Relaxed structures from a DFT study of interstitial N at the 90° Shockley partial in Si (Fd-3m)

They can include metastable forms and reference structures, such as a clean host or a free molecule. Learned potentials proposed many of the starting structures, and made any amorphous part.

The defect in the dipole's cell (NSi576, charge +1), relaxed in r2SCAN with forces of up to 0.10 eV/Å left:
577
Lattice="18.8602 -18.9094 0.0129 21.0645 18.9094 -0.0214 0 0 15.3992" pbc="T T T"
Si 19.622 -16.151 0.021
Si 21.812 -15.348 0.02
Si 15.044 -13.01 0.015
Si 21.727 -12.991 0.014
Si 17.272 -12.211 0.016
Si 23.914 -12.164 0.01
Si 10.542 -9.858 0.017
Si 17.256 -9.844 0.012
Si 23.895 -9.823 0.004
Si 19.485 -9.056 0.009
Si 19.528 -6.695 0.01
Si 8.261 -5.876 0.011
Si 15.076 -5.899 0.005
Si 21.759 -5.901 0.005
Si 34.836 -3.684 0.037
Si 8.187 -3.504 0
Si 15.18 -3.532 0.004
Si 21.874 -3.545 0.007
Si 3.677 -2.752 0.021
Si 17.458 -2.761 0.004
Si 24.11 -2.744 0.004
Si 17.755 -0.413 0.014
Si 24.387 -0.396 0.02
Si 36.661 -0.431 0.01
Si 1.061 0.396 0.032
Si 19.996 0.394 0.001
Si 26.653 0.388 0.022
Si 20.26 2.745 0.007
Si 26.958 2.741 0.019
Si 33.951 2.682 0.01
Si 7.331 2.791 0.002
Si 13.742 2.887 0.015
Si 22.504 3.549 0.011
Si 36.174 3.532 -0.001
Si 15.954 3.591 0.005
Si 16.017 5.924 0.004
Si 22.613 5.907 0.005
Si 29.328 5.874 0.035
Si 31.585 6.648 0.008
Si 18.227 6.697 0.001
Si 24.852 6.694 0.012
Si 18.252 9.042 0.002
Si 24.888 9.059 0.005
Si 13.855 9.794 0.015
Si 20.457 9.843 -0.002
Si 27.123 9.844 0.014
Si 13.84 12.122 0.036
Si 20.425 12.198 -0.003
Si 27.102 12.217 0.002
Si 16.035 12.898 0.005
Si 22.631 12.997 -0.004
Si 22.535 15.355 -0.004
Si 18.11 16.12 0.003
Si 3.332 -0.396 0.083
Si 7.624 0.429 0.075
Si 29.252 3.493 0.074
Si 13.353 0.605 0.265
Si 11.136 0.612 1.255
N 31.556 -0.257 1.384
Si 11.727 -3.422 1.807
Si 33.261 -0.54 1.825
Si 10.572 2.862 1.759
Si 16.296 -16.144 1.94
Si 18.502 -15.343 1.943
Si 18.411 -12.986 1.938
Si 25.018 -12.957 1.921
Si 13.895 -12.241 1.941
Si 20.621 -12.196 1.936
Si 13.895 -9.852 1.931
Si 20.599 -9.839 1.932
Si 27.188 -9.817 1.899
Si 16.136 -9.058 1.94
Si 29.409 -9.096 1.914
Si 9.429 -9.031 1.945
Si 22.809 -9.039 1.931
Si 29.412 -6.774 1.915
Si 16.176 -6.684 1.941
Si 22.852 -6.686 1.928
Si 9.438 -6.627 1.932
Si 18.425 -5.908 1.936
Si 25.072 -5.903 1.915
Si 11.692 -5.821 1.87
Si 18.535 -3.546 1.94
Si 25.188 -3.547 1.915
Si 33.738 -2.855 1.932
Si 20.788 -2.752 1.932
Si 27.42 -2.787 1.923
Si 14.068 -2.704 1.91
Si 21.033 -0.399 1.941
Si 27.851 -0.448 1.861
Si 23.283 0.408 1.923
Si 37.701 0.408 1.925
Si 16.969 2.744 1.935
Si 4.063 2.765 1.935
Si 23.598 2.757 1.938
Si 32.726 3.421 1.939
Si 19.193 3.538 1.935
Si 6.217 3.61 1.905
Si 12.708 3.722 1.919
Si 32.721 5.826 1.925
Si 19.298 5.892 1.928
Si 25.969 5.903 1.939
Si 12.731 6.028 1.925
Si 14.95 6.717 1.929
Si 21.518 6.697 1.93
Si 8.338 6.768 1.857
Si 14.96 9.042 1.934
Si 21.556 9.056 1.926
Si 28.259 9.057 1.943
Si 17.16 9.821 1.93
Si 23.778 9.854 1.928
Si 17.132 12.158 1.935
Si 23.756 12.218 1.925
Si 19.314 12.981 1.922
Si 25.978 13.019 1.927
Si 19.221 15.332 1.922
Si 21.4 16.145 1.92
Si 21.071 18.503 1.932
Si 31.596 -5.982 1.968
Si 31.569 -3.641 1.991
Si 4.833 -3.526 1.95
Si 7.058 -2.7 1.958
Si 14.538 -0.376 2.012
Si 4.465 0.418 2.003
Si 16.761 0.391 1.965
Si 30.397 2.694 2.012
Si 25.876 3.535 1.954
Si 28.229 6.665 1.972
Si 6.78 -0.336 2.109
Si 30.154 0.346 2.3
Si 11.233 -0.342 3.466
Si 26.654 0.359 3.739
Si 34.309 0.378 3.745
Si 9.46 3.68 3.693
Si 26.092 -9.068 3.833
Si 12.779 -9.024 3.849
Si 26.106 -6.739 3.842
Si 12.799 -6.626 3.827
Si 28.322 -6.04 3.84
Si 28.355 -3.732 3.845
Si 21.883 -3.543 3.846
Si 24.116 -2.749 3.834
Si 10.664 -2.648 3.756
Si 24.394 -0.398 3.806
Si 36.592 -0.416 3.802
Si 33.984 2.735 3.843
Si 13.681 2.776 3.826
Si 36.207 3.549 3.843
Si 9.443 6.005 3.76
Si 11.638 6.766 3.845
Si 18.244 9.019 3.848
Si 11.638 9.087 3.846
Si 13.855 9.813 3.849
Si 20.446 9.835 3.849
Si 20.42 12.191 3.846
Si 27.145 12.271 3.849
Si 16.023 12.95 3.85
Si 22.622 12.991 3.846
Si 22.524 15.347 3.842
Si 18.108 16.142 3.835
Si 19.629 -16.141 3.871
Si 21.818 -15.339 3.871
Si 15.064 -12.996 3.862
Si 21.725 -12.989 3.862
Si 17.287 -12.205 3.864
Si 23.92 -12.193 3.856
Si 10.548 -9.857 3.866
Si 17.267 -9.841 3.86
Si 23.891 -9.849 3.852
Si 19.494 -9.055 3.858
Si 19.537 -6.695 3.855
Si 15.064 -5.87 3.865
Si 21.764 -5.899 3.852
Si 8.324 -5.794 3.866
Si 34.817 -3.615 3.864
Si 15.141 -3.495 3.871
Si 8.312 -3.38 3.857
Si 3.656 -2.756 3.865
Si 17.439 -2.748 3.869
Si 3.322 -0.399 3.875
Si 17.73 -0.401 3.933
Si 1.089 0.411 3.854
Si 13.434 0.42 3.904
Si 19.997 0.394 3.896
Si 20.267 2.745 3.862
Si 26.999 2.706 3.87
Si 7.283 2.894 3.858
Si 15.901 3.537 3.854
Si 22.511 3.549 3.861
Si 29.354 5.84 3.907
Si 15.994 5.885 3.85
Si 22.622 5.912 3.855
Si 31.606 6.65 3.859
Si 18.208 6.672 3.852
Si 24.862 6.706 3.858
Si 24.906 9.079 3.852
Si 27.144 9.883 3.858
Si 13.842 12.141 3.858
Si 30.488 -2.864 3.956
Si 29.32 3.44 3.964
Si 7.687 0.604 4.128
Si 29.972 -0.611 4.506
Si 9.896 0.604 5.124
Si 27.767 -0.595 5.543
Si 10.435 2.849 5.627
Si 11.716 -3.432 5.742
Si 27.333 -2.879 5.749
Si 33.47 -0.424 5.744
Si 37.699 0.404 5.728
Si 8.35 6.746 5.711
Si 16.289 -16.147 5.795
Si 18.497 -15.351 5.799
Si 18.408 -12.992 5.794
Si 25.013 -12.944 5.796
Si 13.94 -12.197 5.789
Si 20.618 -12.204 5.791
Si 13.919 -9.822 5.774
Si 20.591 -9.847 5.787
Si 27.194 -9.83 5.754
Si 22.801 -9.055 5.778
Si 29.402 -9.071 5.783
Si 9.429 -9.036 5.791
Si 16.156 -9.043 5.784
Si 16.194 -6.676 5.78
Si 22.833 -6.706 5.779
Si 29.408 -6.748 5.786
Si 9.436 -6.636 5.788
Si 31.616 -6.015 5.799
Si 18.442 -5.903 5.781
Si 25.045 -5.933 5.768
Si 11.687 -5.828 5.766
Si 31.603 -3.692 5.823
Si 25.121 -3.594 5.77
Si 4.814 -3.536 5.783
Si 18.559 -3.546 5.78
Si 33.725 -2.795 5.773
Si 7.027 -2.7 5.775
Si 14.029 -2.699 5.82
Si 20.817 -2.749 5.777
Si 21.122 -0.403 5.789
Si 4.294 0.411 5.836
Si 23.382 0.4 5.764
Si 16.953 2.735 5.782
Si 4.061 2.776 5.788
Si 23.612 2.754 5.78
Si 19.184 3.53 5.78
Si 25.882 3.526 5.777
Si 32.854 3.528 5.796
Si 6.222 3.63 5.802
Si 12.651 3.578 5.752
Si 12.697 5.924 5.757
Si 19.295 5.887 5.775
Si 25.974 5.898 5.778
Si 32.782 5.899 5.781
Si 14.914 6.679 5.767
Si 21.516 6.692 5.775
Si 28.224 6.683 5.799
Si 14.94 9.018 5.766
Si 21.555 9.052 5.772
Si 28.256 9.068 5.783
Si 17.147 9.803 5.765
Si 23.775 9.85 5.774
Si 17.129 12.145 5.756
Si 23.75 12.212 5.77
Si 19.31 12.983 5.765
Si 25.968 13.012 5.77
Si 19.223 15.341 5.757
Si 21.406 16.151 5.765
Si 21.097 18.513 5.756
Si 6.509 -0.369 5.893
Si 16.598 0.396 5.854
Si 30.635 2.695 5.87
Si 14.273 -0.34 5.951
Si 31.294 0.391 6.106
Si 9.805 -0.374 7.312
Si 10.412 -2.679 7.598
Si 26.844 0.345 7.58
Si 9.456 3.673 7.587
Si 9.435 5.996 7.639
Si 19.616 -16.149 7.732
Si 21.809 -15.348 7.727
Si 15.065 -12.992 7.721
Si 21.726 -12.99 7.718
Si 17.287 -12.199 7.722
Si 23.913 -12.162 7.713
Si 10.55 -9.851 7.719
Si 17.265 -9.833 7.716
Si 23.898 -9.819 7.707
Si 12.789 -9.046 7.701
Si 19.493 -9.049 7.713
Si 26.106 -9.04 7.68
Si 12.822 -6.661 7.677
Si 19.535 -6.688 7.713
Si 26.136 -6.699 7.693
Si 8.26 -5.875 7.711
Si 15.082 -5.894 7.707
Si 21.766 -5.897 7.708
Si 28.349 -5.939 7.708
Si 34.839 -3.653 7.657
Si 28.404 -3.595 7.706
Si 8.185 -3.503 7.701
Si 15.185 -3.529 7.705
Si 21.885 -3.538 7.711
Si 17.465 -2.758 7.705
Si 3.674 -2.748 7.725
Si 24.127 -2.743 7.7
Si 17.771 -0.412 7.713
Si 24.508 -0.404 7.662
Si 36.726 -0.414 7.683
Si 20.022 0.39 7.696
Si 34.526 0.381 7.657
Si 20.265 2.742 7.703
Si 27.031 2.712 7.671
Si 34.005 2.715 7.726
Si 7.328 2.793 7.703
Si 13.74 2.885 7.712
Si 22.508 3.544 7.699
Si 29.329 3.464 7.719
Si 15.951 3.589 7.7
Si 36.214 3.552 7.716
Si 16.016 5.921 7.691
Si 22.615 5.904 7.699
Si 29.358 5.858 7.707
Si 11.64 6.737 7.678
Si 18.225 6.697 7.696
Si 24.854 6.691 7.697
Si 31.607 6.659 7.703
Si 18.253 9.041 7.691
Si 11.641 9.061 7.683
Si 24.889 9.058 7.698
Si 13.859 9.79 7.692
Si 20.455 9.847 7.694
Si 27.12 9.853 7.703
Si 13.851 12.115 7.697
Si 20.425 12.203 7.691
Si 27.1 12.224 7.697
Si 16.037 12.92 7.672
Si 22.629 13.003 7.696
Si 22.532 15.361 7.695
Si 18.122 16.132 7.681
Si 30.62 -2.89 7.782
Si 3.318 -0.394 7.8
Si 1.04 0.397 7.76
Si 7.618 0.43 7.778
Si 13.35 0.604 7.964
Si 31.185 -0.645 8.205
Si 11.134 0.611 8.954
Si 33.312 -0.653 9.364
Si 11.727 -3.421 9.507
Si 10.572 2.86 9.457
Si 18.404 -12.994 9.647
Si 25.016 -12.958 9.623
Si 13.889 -12.253 9.644
Si 20.616 -12.2 9.642
Si 13.893 -9.859 9.635
Si 20.597 -9.842 9.636
Si 27.185 -9.819 9.603
Si 16.134 -9.062 9.642
Si 29.401 -9.094 9.621
Si 9.429 -9.029 9.644
Si 22.808 -9.039 9.634
Si 29.405 -6.769 9.626
Si 16.177 -6.685 9.643
Si 22.851 -6.687 9.633
Si 9.438 -6.626 9.632
Si 18.428 -5.907 9.638
Si 25.071 -5.9 9.622
Si 11.693 -5.819 9.571
Si 18.542 -3.543 9.642
Si 25.178 -3.547 9.631
Si 33.787 -2.933 9.599
Si 27.406 -2.768 9.64
Si 14.07 -2.702 9.609
Si 20.799 -2.748 9.632
Si 21.086 -0.399 9.625
Si 27.698 -0.423 9.646
Si 23.367 0.398 9.585
Si 16.97 2.748 9.631
Si 4.061 2.764 9.64
Si 23.614 2.752 9.614
Si 32.721 3.397 9.638
Si 19.196 3.539 9.63
Si 25.889 3.521 9.598
Si 6.215 3.609 9.608
Si 12.707 3.719 9.617
Si 32.715 5.813 9.627
Si 19.298 5.894 9.624
Si 25.975 5.895 9.612
Si 12.732 6.024 9.621
Si 14.953 6.706 9.617
Si 21.519 6.696 9.624
Si 28.227 6.678 9.628
Si 8.336 6.766 9.56
Si 14.967 9.025 9.611
Si 21.555 9.056 9.622
Si 28.257 9.065 9.623
Si 17.161 9.819 9.615
Si 23.777 9.851 9.622
Si 17.134 12.158 9.606
Si 23.753 12.216 9.622
Si 19.315 12.981 9.617
Si 25.976 13.018 9.626
Si 19.216 15.333 9.61
Si 21.396 16.145 9.623
Si 16.284 -16.158 9.666
Si 18.493 -15.353 9.659
Si 31.623 -6.091 9.656
Si 31.644 -3.786 9.664
Si 4.828 -3.527 9.652
Si 7.054 -2.701 9.659
Si 14.542 -0.375 9.708
Si 4.457 0.417 9.713
Si 16.765 0.394 9.658
Si 37.625 0.387 9.677
Si 30.381 2.698 9.699
Si 21.027 18.495 9.666
Si 6.776 -0.337 9.813
Si 29.942 0.367 9.838
Si 11.237 -0.342 11.164
Si 9.46 3.675 11.392
Si 12.773 -9.03 11.55
Si 26.105 -9.044 11.535
Si 26.132 -6.703 11.547
Si 12.798 -6.629 11.527
Si 34.854 -3.674 11.545
Si 24.112 -2.74 11.548
Si 10.664 -2.648 11.455
Si 24.37 -0.388 11.546
Si 33.993 0.239 11.513
Si 26.608 0.417 11.534
Si 13.684 2.776 11.524
Si 22.52 3.545 11.545
Si 22.625 5.908 11.546
Si 9.443 5.997 11.458
Si 18.209 6.676 11.548
Si 24.867 6.697 11.543
Si 11.638 6.753 11.542
Si 18.241 9.025 11.544
Si 11.639 9.07 11.541
Si 24.906 9.072 11.544
Si 13.872 9.749 11.541
Si 20.445 9.833 11.548
Si 13.873 12.055 11.543
Si 20.415 12.189 11.545
Si 27.144 12.266 11.546
Si 16.039 12.901 11.54
Si 22.619 12.986 11.547
Si 22.514 15.341 11.546
Si 18.12 16.128 11.541
Si 19.628 -16.145 11.579
Si 21.818 -15.338 11.576
Si 15.023 -13.047 11.569
Si 21.729 -12.986 11.565
Si 17.256 -12.236 11.569
Si 23.924 -12.183 11.557
Si 10.545 -9.862 11.566
Si 17.251 -9.864 11.563
Si 23.902 -9.834 11.554
Si 19.481 -9.068 11.56
Si 19.53 -6.705 11.558
Si 28.351 -5.963 11.552
Si 15.062 -5.871 11.565
Si 21.759 -5.9 11.555
Si 8.323 -5.795 11.565
Si 28.411 -3.62 11.564
Si 15.141 -3.495 11.57
Si 21.879 -3.544 11.554
Si 8.311 -3.381 11.556
Si 30.65 -2.936 11.604
Si 3.649 -2.762 11.569
Si 17.438 -2.746 11.566
Si 36.442 -0.463 11.552
Si 3.309 -0.405 11.583
Si 17.74 -0.398 11.622
Si 1.068 0.404 11.57
Si 13.438 0.42 11.6
Si 20.015 0.393 11.576
Si 33.887 2.637 11.568
Si 20.274 2.745 11.554
Si 26.95 2.76 11.559
Si 7.285 2.89 11.557
Si 15.904 3.541 11.553
Si 29.242 3.524 11.598
Si 36.138 3.482 11.557
Si 15.995 5.89 11.55
Si 29.324 5.894 11.574
Si 31.589 6.643 11.554
Si 27.144 9.876 11.55
Si 30.8 -0.608 11.778
Si 7.695 0.601 11.826
Si 9.902 0.603 12.823
Si 10.439 2.847 13.326
Si 27.188 -9.844 13.45
Si 11.716 -3.432 13.44
Si 37.621 0.374 13.436
Si 8.348 6.735 13.408
Si 16.267 -16.171 13.495
Si 18.48 -15.363 13.498
Si 18.398 -13.002 13.493
Si 25.013 -12.949 13.494
Si 13.88 -12.257 13.489
Si 20.612 -12.205 13.489
Si 13.889 -9.863 13.472
Si 20.593 -9.846 13.485
Si 16.132 -9.07 13.483
Si 29.394 -9.097 13.474
Si 9.425 -9.037 13.49
Si 22.805 -9.043 13.476
Si 29.4 -6.781 13.475
Si 16.179 -6.696 13.478
Si 22.846 -6.689 13.478
Si 9.435 -6.637 13.486
Si 31.63 -6.153 13.476
Si 18.429 -5.915 13.48
Si 25.063 -5.897 13.469
Si 11.685 -5.828 13.464
Si 31.662 -3.869 13.48
Si 18.547 -3.554 13.479
Si 4.816 -3.545 13.482
Si 25.163 -3.544 13.472
Si 33.781 -2.962 13.492
Si 20.802 -2.752 13.479
Si 27.386 -2.768 13.475
Si 7.027 -2.704 13.473
Si 14.028 -2.697 13.518
Si 21.09 -0.402 13.493
Si 27.631 -0.413 13.463
Si 4.306 0.409 13.527
Si 16.601 0.399 13.546
Si 23.333 0.41 13.486
Si 16.957 2.74 13.481
Si 30.354 2.714 13.531
Si 4.066 2.772 13.485
Si 23.593 2.762 13.484
Si 32.704 3.394 13.499
Si 19.19 3.532 13.476
Si 25.855 3.549 13.491
Si 6.224 3.627 13.5
Si 12.655 3.574 13.451
Si 32.704 5.811 13.483
Si 12.7 5.918 13.456
Si 19.296 5.89 13.474
Si 25.96 5.914 13.483
Si 14.917 6.674 13.477
Si 21.52 6.689 13.472
Si 28.213 6.69 13.502
Si 14.942 9.011 13.486
Si 21.555 9.049 13.471
Si 28.25 9.071 13.484
Si 17.148 9.798 13.472
Si 23.777 9.841 13.472
Si 17.127 12.138 13.472
Si 23.75 12.204 13.469
Si 19.308 12.975 13.471
Si 25.97 13.002 13.47
Si 19.214 15.33 13.474
Si 21.397 16.143 13.472
Si 21.054 18.499 13.46
Si 6.518 -0.372 13.587
Si 14.275 -0.338 13.647
Si 29.86 0.394 13.64
Si 33.213 -0.703 13.658
Si 9.81 -0.374 15.011
Si 31.231 -0.762 15.111
Si 10.413 -2.679 15.297
Si 9.458 3.672 15.286
Si 9.436 5.994 15.337
Si 12.78 -9.053 15.398
Si 26.103 -9.049 15.374
Si 12.818 -6.666 15.374
Si 26.13 -6.711 15.386
Si 28.343 -5.969 15.393
Si 28.399 -3.633 15.386
Si 30.622 -2.999 15.352
Si 34.428 0.341 15.39
Si 11.642 6.73 15.376
Si 11.643 9.052 15.378
